Relaxed structures: In0.25Al0.5625Ga0.1875Sb/InAs on Al0.875Ga0.125Sb(001)

Each layer is strained to the substrate's lattice, and an alloy is one quasirandom cell.

Bulk In0.25Al0.5625Ga0.1875Sb, strained in its (001) plane (9 Al, 3 Ga, 4 In and 16 Sb atoms), relaxed in r2SCAN+rVV10:
32
Lattice="8.7087 0 0 0 8.7087 0 0 0 12.6522" pbc="T T T"
Ga 0.008 4.406 0.77
Al 4.346 4.394 0.767
In 0.008 8.671 0.775
Al 4.346 8.662 0.773
Sb 2.169 4.449 2.305
Sb 6.54 4.442 2.3
Sb 2.261 8.619 2.397
Sb 6.452 8.62 2.389
In 2.184 2.204 3.971
In 6.526 2.201 3.973
Al 2.183 6.509 3.971
Ga 6.527 6.507 3.973
Sb 0.004 6.525 5.516
Sb 4.351 6.513 5.52
Sb 0.001 2.187 5.694
Sb 4.354 2.179 5.704
Ga 0.013 4.403 7.134
Al 4.341 4.396 7.129
Al 0.013 8.665 7.14
Al 4.339 8.655 7.137
Sb 6.528 4.447 8.618
Sb 6.532 8.614 8.648
Sb 2.182 4.369 8.69
Sb 2.175 8.698 8.723
Al 2.191 2.196 10.264
In 6.517 2.192 10.26
Al 2.189 6.517 10.258
Al 6.519 6.514 10.258
Sb -0.001 6.448 11.754
Sb 4.354 6.528 11.818
Sb 4.274 2.174 11.937
Sb 0.079 2.27 11.872

A superlattice of the two layers (12 Al, 24 As, 5 Ga, 31 In and 24 Sb atoms), relaxed in r2SCAN:
96
Lattice="8.7087 0 0 0 8.7087 0 0 0 36.9891" pbc="T T T"
Al 4.36 4.385 0.779
Ga 8.703 4.395 0.799
Al 4.362 8.676 0.784
In 8.704 8.69 0.798
Sb 2.176 4.432 2.3
Sb 6.533 4.443 2.327
Sb 2.268 8.636 2.389
Sb 6.445 8.622 2.414
Al 2.185 6.51 3.946
In 2.186 2.205 3.977
In 6.522 2.202 3.987
Ga 6.524 6.51 3.983
Sb 0.012 6.527 5.505
Sb 4.341 6.515 5.515
Sb 0.003 2.187 5.694
Sb 4.351 2.18 5.711
Ga 0.016 4.406 7.123
Al 4.337 4.399 7.123
Al 0.016 8.664 7.13
Al 4.336 8.654 7.132
Sb 6.529 4.45 8.603
Sb 6.532 8.613 8.632
Sb 2.18 4.37 8.68
Sb 2.174 8.698 8.711
Al 2.189 2.197 10.246
In 6.517 2.193 10.241
Al 2.187 6.518 10.239
Al 6.52 6.516 10.24
Sb 0 6.452 11.73
Sb 4.353 6.529 11.79
Sb 4.27 2.175 11.913
Sb 0.08 2.271 11.851
Ga 0.01 4.409 13.394
Al 4.341 4.398 13.388
In 0.012 8.671 13.406
Al 4.341 8.661 13.393
Sb 6.537 4.444 14.908
Sb 2.17 4.46 14.929
Sb 2.267 8.609 15.025
Sb 6.444 8.62 15
In 2.19 2.207 16.58
In 6.519 2.203 16.577
Al 2.188 6.508 16.613
Ga 6.52 6.507 16.576
Sb 4.37 6.502 18.129
Sb 8.691 6.526 18.101
Sb 4.356 2.194 18.3
Sb 8.707 2.178 18.269
In 8.703 4.401 19.927
In 4.36 8.655 19.921
In 8.703 8.658 19.919
In 4.361 4.399 19.963
As 2.168 4.379 21.438
As 6.541 4.375 21.45
As 2.176 8.679 21.422
As 6.532 8.683 21.432
In 2.175 2.171 22.909
In 6.534 2.171 22.918
In 2.175 6.532 22.96
In 6.535 6.533 22.965
As 0.003 2.173 24.42
As 4.352 2.175 24.417
As 0.001 6.532 24.455
As 4.354 6.531 24.451
In 0.001 0.006 25.935
In 4.354 0.006 25.934
In 0.001 4.345 25.934
In 4.354 4.346 25.934
As 2.176 0.002 27.432
As 6.533 0.002 27.431
As 6.533 4.35 27.435
As 2.177 4.35 27.436
In 2.175 2.173 28.933
In 6.535 2.173 28.933
In 2.175 6.533 28.931
In 6.535 6.533 28.931
As 0.001 2.173 30.435
As 4.355 2.166 30.421
As 0.001 6.535 30.441
As 4.355 6.541 30.428
In 0.002 0.004 31.947
In 4.354 0.004 31.941
In 0.002 4.349 31.933
In 4.354 4.348 31.9
As 6.531 0.012 33.449
As 2.197 4.341 33.411
As 6.514 4.343 33.407
As 2.18 0.013 33.454
In 6.513 2.198 34.949
In 2.198 6.512 34.906
In 6.513 6.512 34.901
In 2.198 2.198 34.959
As 8.704 2.284 36.435
As 8.708 6.436 36.365
As 4.362 2.178 36.521
As 4.357 6.531 36.454
